Relaxed structures from a DFT study of CH3 adsorbed on Mo(110) precovered with 7.1 F per nm²

They can include metastable forms and reference structures, such as a clean host or a free molecule. Learned potentials proposed many of the starting structures, and made any amorphous part.

A slab (F8Mo64), relaxed in rev-vdW-DF2 with the first 32 atoms held:
72
Lattice="10.9074 0 0 -3.6358 10.2836 0 0 0 22.5" pbc="T T F"
Mo 0 0 6
Mo 2.727 0 6
Mo 5.454 0 6
Mo 8.181 0 6
Mo -0.909 2.571 6
Mo 1.818 2.571 6
Mo 4.545 2.571 6
Mo 7.272 2.571 6
Mo -1.818 5.142 6
Mo 0.909 5.142 6
Mo 3.636 5.142 6
Mo 6.363 5.142 6
Mo -2.727 7.713 6
Mo 0 7.713 6
Mo 2.727 7.713 6
Mo 5.454 7.713 6
Mo 0.909 1.285 8.226
Mo 3.636 1.285 8.226
Mo 6.363 1.285 8.226
Mo 9.089 1.285 8.226
Mo 0 3.856 8.226
Mo 2.727 3.856 8.226
Mo 5.454 3.856 8.226
Mo 8.181 3.856 8.226
Mo -0.909 6.427 8.226
Mo 1.818 6.427 8.226
Mo 4.545 6.427 8.226
Mo 7.272 6.427 8.226
Mo -1.818 8.998 8.226
Mo 0.909 8.998 8.226
Mo 3.636 8.998 8.226
Mo 6.363 8.998 8.226
Mo -0.902 2.566 10.469
Mo 1.833 2.56 10.464
Mo 4.552 2.566 10.469
Mo 7.287 2.56 10.464
Mo -1.803 5.131 10.464
Mo 0.916 5.137 10.469
Mo 3.651 5.131 10.464
Mo 6.37 5.136 10.469
Mo -2.72 7.707 10.469
Mo 0.015 7.701 10.464
Mo 2.734 7.707 10.469
Mo 5.469 7.702 10.464
Mo -3.621 10.272 10.464
Mo -0.902 10.278 10.469
Mo 1.833 10.272 10.464
Mo 4.552 10.279 10.469
Mo 0.864 1.316 12.601
Mo 6.317 1.316 12.601
Mo 2.682 3.887 12.601
Mo 8.135 3.887 12.601
Mo -0.955 6.458 12.601
Mo 4.499 6.458 12.601
Mo 0.863 9.029 12.601
Mo 6.317 9.029 12.601
Mo 3.784 1.179 12.679
Mo 9.237 1.179 12.679
Mo 0.148 3.75 12.679
Mo 5.602 3.75 12.679
Mo 1.966 6.321 12.679
Mo 7.42 6.321 12.679
Mo -1.67 8.892 12.68
Mo 3.784 8.892 12.68
F 2.048 0.478 14.118
F 7.502 0.478 14.118
F 3.866 3.049 14.118
F 9.319 3.049 14.118
F 0.23 5.62 14.118
F 5.683 5.62 14.118
F 2.048 8.191 14.118
F 7.502 8.19 14.118

A slab (F8Mo64), relaxed in rev-vdW-DF2 with the first 32 atoms held:
72
Lattice="10.9074 0 0 -3.6358 10.2836 0 0 0 22.5" pbc="T T F"
Mo 0 0 6
Mo 2.727 0 6
Mo 5.454 0 6
Mo 8.181 0 6
Mo -0.909 2.571 6
Mo 1.818 2.571 6
Mo 4.545 2.571 6
Mo 7.272 2.571 6
Mo -1.818 5.142 6
Mo 0.909 5.142 6
Mo 3.636 5.142 6
Mo 6.363 5.142 6
Mo -2.727 7.713 6
Mo 0 7.713 6
Mo 2.727 7.713 6
Mo 5.454 7.713 6
Mo 0.909 1.285 8.226
Mo 3.636 1.285 8.226
Mo 6.363 1.285 8.226
Mo 9.089 1.285 8.226
Mo 0 3.856 8.226
Mo 2.727 3.856 8.226
Mo 5.454 3.856 8.226
Mo 8.181 3.856 8.226
Mo -0.909 6.427 8.226
Mo 1.818 6.427 8.226
Mo 4.545 6.427 8.226
Mo 7.272 6.427 8.226
Mo -1.818 8.998 8.226
Mo 0.909 8.998 8.226
Mo 3.636 8.998 8.226
Mo 6.363 8.998 8.226
Mo 2.725 0.006 10.469
Mo 5.46 0 10.469
Mo 8.175 0 10.468
Mo 1.82 2.566 10.469
Mo 4.543 2.576 10.469
Mo 7.278 2.571 10.468
Mo 9.993 2.571 10.468
Mo -1.812 5.142 10.468
Mo 0.903 5.142 10.468
Mo 3.638 5.137 10.469
Mo 6.361 5.147 10.468
Mo -2.729 7.718 10.468
Mo 0.006 7.713 10.468
Mo 2.721 7.713 10.468
Mo 5.456 7.708 10.469
Mo -3.634 10.278 10.468
Mo 0.737 1.266 12.649
Mo 6.326 1.455 12.649
Mo 8.143 4.025 12.649
Mo 1.855 6.261 12.65
Mo 4.374 6.408 12.65
Mo 7.443 6.45 12.649
Mo -0.946 6.597 12.649
Mo 3.674 8.831 12.65
Mo -1.646 9.02 12.648
Mo 6.193 8.978 12.65
Mo 0.874 9.167 12.649
Mo 9.129 1.116 12.65
Mo 3.81 1.308 12.651
Mo 0.038 3.689 12.651
Mo 2.554 3.838 12.65
Mo 5.627 3.879 12.65
F 1.376 0.008 14.221
F 7.726 1.284 14.222
F 3.187 2.574 14.222
F 9.543 3.856 14.223
F 4.996 5.141 14.223
F 0.453 6.425 14.223
F 6.82 7.716 14.223
F 2.271 8.997 14.223

A slab (F8Mo64), relaxed in rev-vdW-DF2 with the first 32 atoms held:
72
Lattice="10.9074 0 0 -3.6358 10.2836 0 0 0 22.5" pbc="T T F"
Mo 0 0 6
Mo 2.727 0 6
Mo 5.454 0 6
Mo 8.181 0 6
Mo -0.909 2.571 6
Mo 1.818 2.571 6
Mo 4.545 2.571 6
Mo 7.272 2.571 6
Mo -1.818 5.142 6
Mo 0.909 5.142 6
Mo 3.636 5.142 6
Mo 6.363 5.142 6
Mo -2.727 7.713 6
Mo 0 7.713 6
Mo 2.727 7.713 6
Mo 5.454 7.713 6
Mo 0.909 1.285 8.226
Mo 3.636 1.285 8.226
Mo 6.363 1.285 8.226
Mo 9.089 1.285 8.226
Mo 0 3.856 8.226
Mo 2.727 3.856 8.226
Mo 5.454 3.856 8.226
Mo 8.181 3.856 8.226
Mo -0.909 6.427 8.226
Mo 1.818 6.427 8.226
Mo 4.545 6.427 8.226
Mo 7.272 6.427 8.226
Mo -1.818 8.998 8.226
Mo 0.909 8.998 8.226
Mo 3.636 8.998 8.226
Mo 6.363 8.998 8.226
Mo -0.899 2.553 10.44
Mo 4.555 2.553 10.44
Mo -1.808 5.124 10.441
Mo 3.646 5.124 10.441
Mo -2.716 7.695 10.441
Mo 2.737 7.695 10.44
Mo -3.626 10.266 10.44
Mo 1.828 10.266 10.441
Mo 1.816 2.561 10.487
Mo 7.27 2.561 10.487
Mo 0.908 5.131 10.487
Mo 6.362 5.132 10.487
Mo -0.001 7.702 10.487
Mo 5.452 7.703 10.487
Mo -0.91 10.274 10.487
Mo 4.543 10.273 10.487
Mo 3.777 1.21 12.611
Mo 9.231 1.209 12.611
Mo 2.868 3.779 12.611
Mo 8.322 3.779 12.612
Mo 7.412 6.349 12.611
Mo 1.959 6.352 12.611
Mo 1.05 8.921 12.611
Mo 6.503 8.922 12.611
Mo 0.861 1.329 12.665
Mo 6.313 1.331 12.665
Mo -0.049 3.902 12.665
Mo 5.405 3.9 12.665
Mo -0.957 6.47 12.664
Mo 4.495 6.473 12.665
Mo -1.868 9.043 12.663
Mo 3.587 9.042 12.665
F 2.202 0.479 14.097
F 7.654 0.477 14.096
F 1.29 3.049 14.097
F 6.745 3.048 14.098
F 0.384 5.62 14.097
F 5.835 5.62 14.097
F -0.529 8.19 14.096
F 4.928 8.19 14.098

A slab (F8Mo64), relaxed in rev-vdW-DF2 with the first 32 atoms held:
72
Lattice="10.9074 0 0 -3.6358 10.2836 0 0 0 22.5" pbc="T T F"
Mo 0 0 6
Mo 2.727 0 6
Mo 5.454 0 6
Mo 8.181 0 6
Mo -0.909 2.571 6
Mo 1.818 2.571 6
Mo 4.545 2.571 6
Mo 7.272 2.571 6
Mo -1.818 5.142 6
Mo 0.909 5.142 6
Mo 3.636 5.142 6
Mo 6.363 5.142 6
Mo -2.727 7.713 6
Mo 0 7.713 6
Mo 2.727 7.713 6
Mo 5.454 7.713 6
Mo 0.909 1.285 8.226
Mo 3.636 1.285 8.226
Mo 6.363 1.285 8.226
Mo 9.089 1.285 8.226
Mo 0 3.856 8.226
Mo 2.727 3.856 8.226
Mo 5.454 3.856 8.226
Mo 8.181 3.856 8.226
Mo -0.909 6.427 8.226
Mo 1.818 6.427 8.226
Mo 4.545 6.427 8.226
Mo 7.272 6.427 8.226
Mo -1.818 8.998 8.226
Mo 0.909 8.998 8.226
Mo 3.636 8.998 8.226
Mo 6.363 8.998 8.226
Mo -2.7 7.701 10.446
Mo 2.753 7.7 10.446
Mo -0.898 2.561 10.458
Mo 1.81 2.568 10.463
Mo 4.556 2.561 10.459
Mo 7.264 2.569 10.463
Mo 0.906 5.136 10.495
Mo 3.632 5.127 10.45
Mo 6.36 5.136 10.495
Mo 9.086 5.127 10.451
Mo 0.02 7.694 10.491
Mo 5.474 7.694 10.491
Mo -3.62 10.275 10.464
Mo -0.889 10.269 10.456
Mo 1.834 10.275 10.464
Mo 4.564 10.268 10.456
Mo 3.602 1.289 12.582
Mo 9.056 1.289 12.582
Mo 2.847 3.732 12.646
Mo 8.3 3.732 12.646
Mo 1.948 6.376 12.609
Mo 7.402 6.376 12.608
Mo 1.06 8.931 12.65
Mo -1.85 9.039 12.6
Mo 3.603 9.039 12.599
Mo 1.085 1.219 12.677
Mo 6.538 1.218 12.677
Mo -0.118 3.916 12.67
Mo 5.336 3.915 12.67
Mo -0.952 6.417 12.667
Mo 4.502 6.415 12.666
Mo 6.515 8.931 12.65
F 4.801 0.465 14.1
F 10.255 0.465 14.1
F 1.105 2.976 14.113
F 6.561 2.976 14.113
F 0.458 5.659 14.111
F 5.913 5.657 14.111
F -0.563 8.216 14.08
F 4.89 8.217 14.079

A slab (CF8H3Mo64), relaxed in rev-vdW-DF2 with the first 32 atoms held:
76
Lattice="10.9074 0 0 -3.6358 10.2836 0 0 0 22.5" pbc="T T F"
Mo 0 0 6
Mo 2.727 0 6
Mo 5.454 0 6
Mo 8.181 0 6
Mo -0.909 2.571 6
Mo 1.818 2.571 6
Mo 4.545 2.571 6
Mo 7.272 2.571 6
Mo -1.818 5.142 6
Mo 0.909 5.142 6
Mo 3.636 5.142 6
Mo 6.363 5.142 6
Mo -2.727 7.713 6
Mo 0 7.713 6
Mo 2.727 7.713 6
Mo 5.454 7.713 6
Mo 0.909 1.285 8.226
Mo 3.636 1.285 8.226
Mo 6.363 1.285 8.226
Mo 9.089 1.285 8.226
Mo 0 3.856 8.226
Mo 2.727 3.856 8.226
Mo 5.454 3.856 8.226
Mo 8.181 3.856 8.226
Mo -0.909 6.427 8.226
Mo 1.818 6.427 8.226
Mo 4.545 6.427 8.226
Mo 7.272 6.427 8.226
Mo -1.818 8.998 8.226
Mo 0.909 8.998 8.226
Mo 3.636 8.998 8.226
Mo 6.363 8.998 8.226
Mo 2.726 0.003 10.462
Mo 1.823 2.567 10.463
Mo 4.541 2.573 10.466
Mo 7.278 2.569 10.46
Mo 9.995 2.575 10.464
Mo -1.805 5.137 10.454
Mo 0.904 5.145 10.467
Mo 3.642 5.129 10.457
Mo 6.35 5.145 10.466
Mo -2.728 7.719 10.461
Mo 0.006 7.72 10.463
Mo 2.735 7.704 10.495
Mo 5.449 7.715 10.482
Mo -3.618 10.28 10.45
Mo 1.833 10.273 10.468
Mo 4.539 10.279 10.486
Mo 9.135 1.123 12.642
Mo 0.756 1.272 12.628
Mo 3.813 1.306 12.649
Mo 6.329 1.446 12.648
Mo 2.577 3.849 12.644
Mo 5.633 3.874 12.643
Mo 8.158 4.01 12.65
Mo 7.461 6.407 12.573
Mo -0.849 6.546 12.617
Mo 0.844 9.148 12.628
Mo 0.044 3.69 12.652
Mo 1.891 6.257 12.661
Mo 4.428 6.437 12.73
Mo 3.633 8.861 12.69
Mo -1.677 8.995 12.68
Mo 6.216 8.995 12.678
F 7.609 8.04 14.052
F 1.573 0.18 14.206
F 7.716 1.178 14.229
F 3.215 2.602 14.217
F 9.537 3.799 14.231
F 0.483 6.394 14.24
F 2.11 8.976 14.248
F 4.974 5.009 14.265
C 4.845 8.193 14.531
H 5.025 7.164 14.907
H 5.731 8.779 14.873
H 4.022 8.602 15.136

A slab (CF8H3Mo64), relaxed in rev-vdW-DF2 with the first 32 atoms held:
76
Lattice="10.9074 0 0 -3.6358 10.2836 0 0 0 22.5" pbc="T T F"
Mo 0 0 6
Mo 2.727 0 6
Mo 5.454 0 6
Mo 8.181 0 6
Mo -0.909 2.571 6
Mo 1.818 2.571 6
Mo 4.545 2.571 6
Mo 7.272 2.571 6
Mo -1.818 5.142 6
Mo 0.909 5.142 6
Mo 3.636 5.142 6
Mo 6.363 5.142 6
Mo -2.727 7.713 6
Mo 0 7.713 6
Mo 2.727 7.713 6
Mo 5.454 7.713 6
Mo 0.909 1.285 8.226
Mo 3.636 1.285 8.226
Mo 6.363 1.285 8.226
Mo 9.089 1.285 8.226
Mo 0 3.856 8.226
Mo 2.727 3.856 8.226
Mo 5.454 3.856 8.226
Mo 8.181 3.856 8.226
Mo -0.909 6.427 8.226
Mo 1.818 6.427 8.226
Mo 4.545 6.427 8.226
Mo 7.272 6.427 8.226
Mo -1.818 8.998 8.226
Mo 0.909 8.998 8.226
Mo 3.636 8.998 8.226
Mo 6.363 8.998 8.226
Mo 3.635 5.128 10.447
Mo 5.457 7.712 10.433
Mo 0.009 0.021 10.476
Mo 2.732 0.002 10.452
Mo 8.184 0.004 10.497
Mo -0.889 2.569 10.471
Mo 1.819 2.574 10.475
Mo 4.554 2.556 10.462
Mo 7.285 2.556 10.499
Mo 0.921 5.138 10.466
Mo 6.36 5.13 10.471
Mo 9.084 5.139 10.468
Mo -2.715 7.713 10.457
Mo -0.003 7.711 10.454
Mo 2.75 7.704 10.461
Mo 1.837 10.271 10.482
Mo 3.525 1.307 12.613
Mo 5.352 3.817 12.588
Mo -0.066 3.999 12.637
Mo 4.623 6.401 12.646
Mo 7.194 6.351 12.606
Mo 1.767 6.559 12.604
Mo 6.417 8.825 12.583
Mo -1.9 8.99 12.649
Mo 1.043 8.996 12.592
Mo 0.969 1.093 12.678
Mo 6.423 1.286 12.683
Mo 9.094 1.381 12.704
Mo 2.807 3.722 12.689
Mo 8.368 3.835 12.685
Mo -0.734 6.449 12.665
Mo 3.725 8.978 12.666
F 4.7 0.364 14.104
F 2.978 5.7 14.079
F 7.644 0.438 14.179
F 6.276 2.852 14.187
F 1.258 3.587 14.19
F 7.832 5.218 14.238
F -0.405 1.228 14.277
F -1.369 7.704 14.253
C 4.949 8.082 14.398
H 5.93 8.541 14.723
H 5.019 7.027 14.772
H 4.196 8.558 15.057

A slab (CF8H3Mo64), relaxed in rev-vdW-DF2 with the first 32 atoms held:
76
Lattice="10.9074 0 0 -3.6358 10.2836 0 0 0 22.5" pbc="T T F"
Mo 0 0 6
Mo 2.727 0 6
Mo 5.454 0 6
Mo 8.181 0 6
Mo -0.909 2.571 6
Mo 1.818 2.571 6
Mo 4.545 2.571 6
Mo 7.272 2.571 6
Mo -1.818 5.142 6
Mo 0.909 5.142 6
Mo 3.636 5.142 6
Mo 6.363 5.142 6
Mo -2.727 7.713 6
Mo 0 7.713 6
Mo 2.727 7.713 6
Mo 5.454 7.713 6
Mo 0.909 1.285 8.226
Mo 3.636 1.285 8.226
Mo 6.363 1.285 8.226
Mo 9.089 1.285 8.226
Mo 0 3.856 8.226
Mo 2.727 3.856 8.226
Mo 5.454 3.856 8.226
Mo 8.181 3.856 8.226
Mo -0.909 6.427 8.226
Mo 1.818 6.427 8.226
Mo 4.545 6.427 8.226
Mo 7.272 6.427 8.226
Mo -1.818 8.998 8.226
Mo 0.909 8.998 8.226
Mo 3.636 8.998 8.226
Mo 6.363 8.998 8.226
Mo 4.517 10.272 10.441
Mo 2.708 0.022 10.475
Mo 10.897 0.014 10.506
Mo 1.833 2.562 10.463
Mo 4.545 2.578 10.46
Mo 7.289 2.552 10.475
Mo 10.001 2.554 10.485
Mo -1.818 5.145 10.459
Mo 0.9 5.144 10.461
Mo 3.642 5.141 10.464
Mo 6.362 5.145 10.466
Mo -2.727 7.716 10.461
Mo 0.002 7.712 10.464
Mo 2.717 7.705 10.469
Mo 5.458 7.705 10.462
Mo 1.822 10.281 10.458
Mo 3.804 1.305 12.639
Mo 6.313 1.448 12.637
Mo 0.053 3.758 12.581
Mo 2.572 3.837 12.644
Mo 5.628 3.883 12.642
Mo 8.153 4.019 12.619
Mo 1.871 6.262 12.644
Mo 7.423 6.476 12.639
Mo 3.676 8.847 12.64
Mo -1.645 9.004 12.626
Mo 6.193 8.976 12.625
Mo 0.877 9.163 12.639
Mo 4.383 6.411 12.653
Mo -0.948 6.597 12.666
Mo 9.144 1.14 12.759
Mo 0.735 1.262 12.775
F 7.541 1.067 14.243
F 3.117 2.533 14.225
F -1.269 4.204 14.165
F 4.997 5.143 14.227
F 0.495 6.533 14.216
F 6.84 7.747 14.226
F 2.254 8.941 14.212
F -2.103 10.201 14.253
C 10.305 1.432 14.727
H 0.351 1.918 15.026
H 9.528 2.131 15.069
H 10.239 0.484 15.28

A slab (CF8H3Mo64), relaxed in rev-vdW-DF2 with the first 32 atoms held:
76
Lattice="10.9074 0 0 -3.6358 10.2836 0 0 0 22.5" pbc="T T F"
Mo 0 0 6
Mo 2.727 0 6
Mo 5.454 0 6
Mo 8.181 0 6
Mo -0.909 2.571 6
Mo 1.818 2.571 6
Mo 4.545 2.571 6
Mo 7.272 2.571 6
Mo -1.818 5.142 6
Mo 0.909 5.142 6
Mo 3.636 5.142 6
Mo 6.363 5.142 6
Mo -2.727 7.713 6
Mo 0 7.713 6
Mo 2.727 7.713 6
Mo 5.454 7.713 6
Mo 0.909 1.285 8.226
Mo 3.636 1.285 8.226
Mo 6.363 1.285 8.226
Mo 9.089 1.285 8.226
Mo 0 3.856 8.226
Mo 2.727 3.856 8.226
Mo 5.454 3.856 8.226
Mo 8.181 3.856 8.226
Mo -0.909 6.427 8.226
Mo 1.818 6.427 8.226
Mo 4.545 6.427 8.226
Mo 7.272 6.427 8.226
Mo -1.818 8.998 8.226
Mo 0.909 8.998 8.226
Mo 3.636 8.998 8.226
Mo 6.363 8.998 8.226
Mo -1.805 5.134 10.448
Mo 0.92 5.128 10.438
Mo 0.012 7.694 10.45
Mo 10.905 0.003 10.465
Mo 1.827 2.559 10.456
Mo 4.546 2.574 10.467
Mo 7.295 2.568 10.45
Mo 9.994 2.551 10.452
Mo 3.642 5.149 10.479
Mo 6.373 5.146 10.486
Mo 2.727 7.712 10.467
Mo 5.466 7.709 10.467
Mo 8.175 7.715 10.49
Mo -0.905 10.281 10.486
Mo 1.819 10.276 10.497
Mo 4.536 10.28 10.48
Mo 3.596 1.209 12.626
Mo 6.245 1.327 12.649
Mo 0.87 1.407 12.633
Mo 0.162 3.895 12.578
Mo 8.103 3.875 12.649
Mo 2.776 3.957 12.629
Mo -0.947 6.417 12.608
Mo 4.566 6.541 12.643
Mo -1.746 8.841 12.649
Mo 3.811 8.888 12.649
Mo 6.367 9.129 12.633
Mo 9.255 1.307 12.698
Mo 5.538 3.686 12.655
Mo 7.351 6.239 12.686
Mo 1.901 6.358 12.662
Mo 0.783 8.973 12.679
F 4.853 0.362 14.132
F 7.501 0.353 14.05
F 2.038 8.088 14.124
F 2.183 1.203 14.246
F 4.131 3.797 14.247
F 5.914 6.299 14.246
F 7.711 8.823 14.222
F 8.825 2.744 14.256
C 0.224 5.511 14.357
H 0.114 4.479 14.78
H 1.144 5.908 14.844
H -0.621 6.092 14.821

A slab (F8Mo64), relaxed in rev-vdW-DF2 with the first 32 atoms held:
72
Lattice="10.9074 0 0 -3.6358 10.2836 0 0 0 22.5" pbc="T T F"
Mo 0 0 6
Mo 2.727 0 6
Mo 5.454 0 6
Mo 8.181 0 6
Mo -0.909 2.571 6
Mo 1.818 2.571 6
Mo 4.545 2.571 6
Mo 7.272 2.571 6
Mo -1.818 5.142 6
Mo 0.909 5.142 6
Mo 3.636 5.142 6
Mo 6.363 5.142 6
Mo -2.727 7.713 6
Mo 0 7.713 6
Mo 2.727 7.713 6
Mo 5.454 7.713 6
Mo 0.909 1.285 8.226
Mo 3.636 1.285 8.226
Mo 6.363 1.285 8.226
Mo 9.089 1.285 8.226
Mo 0 3.856 8.226
Mo 2.727 3.856 8.226
Mo 5.454 3.856 8.226
Mo 8.181 3.856 8.226
Mo -0.909 6.427 8.226
Mo 1.818 6.427 8.226
Mo 4.545 6.427 8.226
Mo 7.272 6.427 8.226
Mo -1.818 8.998 8.226
Mo 0.909 8.998 8.226
Mo 3.636 8.998 8.226
Mo 6.363 8.998 8.226
Mo 2.732 0.003 10.44
Mo -0.007 7.703 10.447
Mo 5.456 7.707 10.442
Mo 0.006 0.01 10.471
Mo 8.18 0.016 10.488
Mo -0.894 2.565 10.47
Mo 1.81 2.577 10.468
Mo 4.568 2.556 10.467
Mo 7.281 2.569 10.503
Mo 0.915 5.139 10.464
Mo 3.631 5.148 10.467
Mo 6.356 5.141 10.484
Mo 9.078 5.147 10.476
Mo -2.716 7.703 10.471
Mo 2.741 7.706 10.453
Mo 1.832 10.28 10.473
Mo 3.517 1.299 12.6
Mo 5.3 3.848 12.625
Mo 1.781 6.614 12.644
Mo 6.423 8.869 12.562
Mo -1.87 8.985 12.637
Mo 0.999 9.008 12.568
Mo 3.761 9.034 12.568
Mo 0.96 1.087 12.656
Mo 6.434 1.322 12.718
Mo 9.067 1.41 12.716
Mo 2.776 3.697 12.651
Mo 8.364 3.846 12.669
Mo -0.055 4.008 12.652
Mo 4.578 6.347 12.681
Mo -0.728 6.441 12.662
Mo 7.096 6.408 12.674
F 4.718 0.347 14.071
F 7.626 0.292 14.182
F 6.113 2.797 14.239
F 1.355 3.821 14.213
F 7.777 5.18 14.224
F 3.139 6.388 14.246
F -1.42 7.649 14.241
F -0.403 1.238 14.258
